Relaxed structures: Fd-3m LuIr2(110) on Fm-3m CaF2(110)

1 cell of LuIr2(110) on 2 of CaF2(110), with [1-10] along [001]; the film is strained by +3.3% and +3.3% in the plane and −2.5% along its normal. The learned potential PET-MAD placed the film on the substrate, for up to three pairs of terminations. DFT then relaxed up to 6 Å on each side of the interface, with the rest of the substrate held and the rest of the film rigid, and the same atoms of each slab alone.

The interface (20 Ca, 40 F, 20 Ir and 10 Lu atoms), relaxed in r2SCAN+rVV10:
90
Lattice="0 5.4269 0 -7.6747 0 0 0 0 44.8" pbc="T T F"
F -7.672 1.426 6.799
F -3.835 1.426 6.799
F -7.671 4 6.807
F -3.834 4 6.807
Ca -5.753 2.713 6.987
Ca -1.916 2.713 6.987
Ca -7.673 0 8.658
Ca -3.836 0 8.658
F -5.754 1.349 8.762
F -1.917 1.349 8.762
F -5.754 4.078 8.763
F -1.916 4.078 8.763
F -7.673 1.355 10.645
F -3.836 1.355 10.645
F -7.674 4.071 10.646
F -3.836 4.071 10.646
Ca -5.755 2.713 10.681
Ca -1.918 2.713 10.681
Ca -3.837 0 12.575
Ca 0 0 12.575
F -5.756 1.357 12.575
F -1.919 1.357 12.575
F -5.756 4.07 12.575
F -1.919 4.07 12.575
F -3.837 1.357 14.494
F 0 1.357 14.494
Ca -5.756 2.713 14.494
Ca -1.919 2.713 14.494
F -3.837 4.07 14.494
F 0 4.07 14.494
Ca -3.837 0 16.412
Ca 0 0 16.412
F -5.756 1.357 16.412
F -1.919 1.357 16.412
F -5.756 4.07 16.412
F -1.919 4.07 16.412
F -3.837 1.357 18.331
F 0 1.357 18.331
Ca -5.756 2.713 18.331
Ca -1.919 2.713 18.331
F -3.837 4.07 18.331
F 0 4.07 18.331
F -1.95 4.013 20.169
Ca -3.843 5.41 20.227
Ca -0.028 0.006 20.314
F -1.892 1.335 20.277
F -5.788 1.36 20.272
F -5.81 4.052 20.26
F -3.822 1.331 22.076
Ca -2.019 2.706 22.152
Ca -5.639 2.778 22.152
F -3.751 4.07 22.16
F -7.655 1.778 22.316
F -0.844 4.553 22.356
F -6.03 4.976 22.837
Ca -4.23 0.028 23.987
Ca -0.041 0.275 24.059
F -4.825 2.239 24.236
F -2.202 0.898 24.504
F -2.915 3.878 24.959
Lu -4.195 2.686 26.319
Ir -6.969 4.025 26.501
Lu -2.101 5.27 26.537
Ir -6.914 1.327 26.607
Ir -4.935 5.333 27.427
Ir -1.18 2.631 27.59
Ir -3.107 1.278 28.85
Lu -5.99 2.627 28.942
Ir -3.117 3.956 28.903
Lu -0.147 5.337 28.941
Ir -5.06 5.338 30.047
Ir -1.164 2.615 30.107
Ir -6.932 1.265 31.402
Lu -4.032 2.62 31.403
Ir -6.936 3.976 31.402
Lu -2.157 5.334 31.402
Ir -1.179 2.619 32.682
Ir -5.015 5.332 32.681
Ir -3.099 1.267 33.971
Lu -5.984 2.619 34.014
Ir -3.094 3.981 33.969
Lu -0.207 5.329 34.017
Ir -1.153 2.623 35.23
Ir -5.04 5.337 35.228
Ir -6.94 1.256 36.478
Ir -6.924 3.969 36.48
Lu -4.114 2.606 36.734
Lu -2.081 5.322 36.728
Ir -1.398 2.608 37.702
Ir -4.766 5.315 37.7

The strained slab of Fd-3m LuIr2(110) alone (20 Ir and 10 Lu atoms), relaxed in r2SCAN+rVV10:
30
Lattice="0 5.4269 0 -7.6747 0 0 0 0 25.6" pbc="T T F"
Lu -4.532 2.464 7.247
Lu -2.418 5.177 7.247
Ir -7.312 1.106 7.294
Ir -7.312 3.819 7.295
Ir -1.647 2.462 8.174
Ir -5.303 5.176 8.174
Ir -3.479 1.111 9.597
Lu -6.441 2.463 9.638
Ir -3.472 3.824 9.597
Lu -0.507 5.177 9.637
Ir -1.525 2.462 10.776
Ir -5.426 5.175 10.776
Ir -7.311 1.109 12.104
Lu -4.411 2.464 12.105
Ir -7.315 3.819 12.104
Lu -2.536 5.178 12.104
Ir -1.557 2.463 13.384
Ir -5.394 5.176 13.383
Ir -3.478 1.111 14.673
Lu -6.362 2.462 14.716
Ir -3.473 3.825 14.671
Lu -0.586 5.173 14.719
Ir -1.532 2.467 15.933
Ir -5.419 5.18 15.93
Ir -7.319 1.099 17.18
Ir -7.303 3.813 17.182
Lu -4.493 2.45 17.436
Lu -2.46 5.166 17.43
Ir -1.777 2.452 18.404
Ir -5.145 5.159 18.402

The interface (20 Ca, 40 F, 20 Ir and 10 Lu atoms), relaxed in r2SCAN+rVV10:
90
Lattice="0 5.4269 0 -7.6747 0 0 0 0 44.8" pbc="T T F"
F -7.672 1.426 6.592
F -3.835 1.426 6.592
F -7.671 4 6.6
F -3.834 4 6.6
Ca -5.753 2.713 6.78
Ca -1.916 2.713 6.78
Ca -7.673 0 8.451
Ca -3.836 0 8.451
F -5.754 1.349 8.555
F -1.917 1.349 8.555
F -5.754 4.078 8.556
F -1.916 4.078 8.556
F -7.673 1.355 10.438
F -3.836 1.355 10.438
F -7.674 4.071 10.439
F -3.836 4.071 10.439
Ca -5.755 2.713 10.474
Ca -1.918 2.713 10.474
Ca -3.837 0 12.368
Ca 0 0 12.368
F -5.756 1.357 12.368
F -1.919 1.357 12.368
F -5.756 4.07 12.368
F -1.919 4.07 12.368
F -3.837 1.357 14.287
F 0 1.357 14.287
Ca -5.756 2.713 14.287
Ca -1.919 2.713 14.287
F -3.837 4.07 14.287
F 0 4.07 14.287
Ca -3.837 0 16.205
Ca 0 0 16.205
F -5.756 1.357 16.205
F -1.919 1.357 16.205
F -5.756 4.07 16.205
F -1.919 4.07 16.205
F -3.837 1.357 18.124
F 0 1.357 18.124
Ca -5.756 2.713 18.124
Ca -1.919 2.713 18.124
F -3.837 4.07 18.124
F 0 4.07 18.124
Ca -0.018 0.003 19.998
F -5.718 1.333 20.047
F -1.952 1.371 20.009
F -5.751 4.071 19.972
Ca -3.821 0.014 20.081
F -1.938 4.074 20.125
F -0.078 1.45 21.788
Ca -5.751 2.683 21.874
F -7.515 4.106 21.941
F -3.696 1.43 22.063
Ca -1.9 2.822 22.074
F -4.106 4.159 22.073
F -1.988 4.713 23.343
Ca -7.624 0.161 23.64
F -5.803 1.415 23.661
Ca -4.066 0.07 23.99
F -1.236 1.92 24.28
F -6.018 4.308 24.582
Ir -1.801 4.444 25.676
Lu -1.257 1.576 26.48
Lu -6.655 4.246 26.686
Ir -3.878 2.841 26.914
Ir -3.828 0.142 27.014
Ir -5.849 1.477 27.892
Ir -1.919 4.026 28.095
Ir -0.009 0.121 29.307
Lu -2.903 1.473 29.32
Ir -0.032 2.797 29.309
Lu -4.812 4.162 29.326
Ir -5.751 1.459 30.534
Ir -1.939 4.308 30.569
Ir -3.852 0.13 31.837
Lu -0.952 1.484 31.838
Ir -3.856 2.84 31.836
Lu -6.752 4.199 31.837
Ir -1.879 4.185 33.067
Ir -5.774 1.482 33.17
Ir -0.008 0.146 34.393
Lu -2.947 1.481 34.353
Ir -0.006 2.826 34.391
Lu -4.827 4.193 34.364
Ir -1.961 4.21 35.568
Ir -5.848 1.477 35.897
Ir -3.859 0.101 36.749
Ir -3.848 2.848 36.741
Lu -6.785 4.191 36.895
Lu -1.19 1.476 37.031
Ir -1.748 4.182 38.053

The strained slab of Fd-3m LuIr2(110) alone (20 Ir and 10 Lu atoms), relaxed in r2SCAN+rVV10:
30
Lattice="0 5.4269 0 -7.6747 0 0 0 0 25.6" pbc="T T F"
Ir -1.487 4.259 6.631
Lu -0.98 1.387 7.647
Lu -6.595 4.144 7.796
Ir -3.627 0.011 7.935
Ir -3.67 2.744 7.88
Ir -5.623 1.388 8.875
Ir -1.74 3.948 9.081
Ir -7.491 0.024 10.275
Lu -2.756 1.368 10.284
Ir -7.493 2.714 10.288
Lu -4.599 4.075 10.268
Ir -5.553 1.351 11.513
Ir -1.764 4.209 11.536
Ir -3.655 0.019 12.813
Lu -0.755 1.374 12.814
Ir -3.659 2.729 12.813
Lu -6.555 4.088 12.813
Ir -1.683 4.075 14.044
Ir -5.577 1.371 14.147
Lu -2.75 1.371 15.329
Lu -4.63 4.083 15.341
Ir -7.486 0.035 15.369
Ir -7.484 2.715 15.368
Ir -1.764 4.1 16.544
Ir -5.652 1.367 16.873
Ir -3.651 2.737 17.718
Ir -3.662 5.417 17.726
Lu -6.589 4.08 17.872
Lu -0.993 1.365 18.008
Ir -1.551 4.072 19.029

The interface (20 Ca, 40 F, 20 Ir and 10 Lu atoms), relaxed in r2SCAN+rVV10:
90
Lattice="0 5.4269 0 -7.6747 0 0 0 0 44.8" pbc="T T F"
F -7.672 1.426 7.079
F -3.835 1.426 7.079
F -7.671 4 7.087
F -3.834 4 7.087
Ca -5.753 2.713 7.267
Ca -1.916 2.713 7.267
Ca -7.673 0 8.938
Ca -3.836 0 8.938
F -5.754 1.349 9.041
F -1.917 1.349 9.041
F -5.754 4.078 9.043
F -1.916 4.078 9.043
F -7.673 1.355 10.925
F -3.836 1.355 10.925
F -7.674 4.071 10.926
F -3.836 4.071 10.926
Ca -5.755 2.713 10.961
Ca -1.918 2.713 10.961
Ca -3.837 0 12.855
Ca 0 0 12.855
F -5.756 1.357 12.855
F -1.919 1.357 12.855
F -5.756 4.07 12.855
F -1.919 4.07 12.855
F -3.837 1.357 14.773
F 0 1.357 14.773
Ca -5.756 2.713 14.773
Ca -1.919 2.713 14.773
F -3.837 4.07 14.773
F 0 4.07 14.773
Ca -3.837 0 16.692
Ca 0 0 16.692
F -5.756 1.357 16.692
F -1.919 1.357 16.692
F -5.756 4.07 16.692
F -1.919 4.07 16.692
F -3.837 1.357 18.611
F 0 1.357 18.611
Ca -5.756 2.713 18.611
Ca -1.919 2.713 18.611
F -3.837 4.07 18.611
F 0 4.07 18.611
F -1.9 1.358 20.515
F -5.761 4.072 20.503
F -1.915 4.064 20.523
Ca -3.833 5.417 20.497
Ca -0.005 5.412 20.539
F -5.773 1.351 20.561
F -3.84 3.994 22.343
F -3.756 1.312 22.423
Ca -1.906 2.7 22.445
F -7.673 4.027 22.41
Ca -5.777 2.706 22.454
F -0.088 1.298 22.551
F -5.7 1.308 24.242
F -1.906 4.155 24.219
Ca -3.888 5.323 24.186
F -5.755 4.082 24.259
Ca -7.6 5.365 24.433
F -2.057 1.351 24.774
Ir -5.493 1.452 26.469
Ir -1.965 4.143 26.495
Lu -2.472 1.491 26.905
Lu -4.658 4.263 27.568
Ir -7.487 0.191 27.7
Ir -7.547 2.936 27.757
Ir -5.583 1.604 28.924
Ir -1.798 4.447 28.956
Lu -0.91 1.623 30.061
Ir -3.731 0.251 30.209
Ir -3.812 2.999 30.246
Lu -6.646 4.318 30.168
Ir -5.657 1.573 31.515
Ir -1.834 4.209 31.5
Ir -7.587 0.202 32.729
Lu -2.808 1.56 32.729
Ir -7.583 2.918 32.729
Lu -4.683 4.273 32.73
Ir -5.652 1.556 34.045
Ir -1.838 4.27 34.049
Ir -3.746 0.203 35.236
Lu -0.802 1.556 35.173
Ir -3.746 2.917 35.239
Lu -6.685 4.272 35.171
Ir -5.553 1.559 36.717
Ir -1.934 4.27 36.722
Ir -7.581 0.201 37.507
Ir -7.582 2.912 37.512
Lu -2.68 1.56 37.634
Lu -4.815 4.271 37.635

The strained slab of Fd-3m LuIr2(110) alone (20 Ir and 10 Lu atoms), relaxed in r2SCAN+rVV10:
30
Lattice="0 5.4269 0 -7.6747 0 0 0 0 25.6" pbc="T T F"
Ir -5.474 1.355 7.25
Ir -2.06 4.072 7.251
Lu -2.768 1.408 8.196
Lu -4.774 4.121 8.194
Ir -7.582 0.082 8.461
Ir -7.632 2.796 8.462
Ir -5.675 1.472 9.709
Ir -1.864 4.184 9.71
Lu -0.861 1.471 10.865
Lu -6.675 4.185 10.865
Ir -3.747 0.136 10.962
Ir -3.789 2.848 10.961
Ir -5.701 1.464 12.244
Ir -1.838 4.178 12.247
Ir -7.608 0.109 13.475
Lu -2.829 1.468 13.475
Ir -7.603 2.825 13.475
Lu -4.704 4.18 13.476
Ir -5.673 1.463 14.791
Ir -1.859 4.177 14.795
Lu -0.823 1.463 15.919
Lu -6.706 4.179 15.916
Ir -3.767 0.11 15.982
Ir -3.767 2.824 15.984
Ir -5.574 1.466 17.463
Ir -1.955 4.178 17.468
Ir -7.602 0.109 18.253
Ir -7.603 2.819 18.258
Lu -2.701 1.468 18.38
Lu -4.836 4.178 18.381
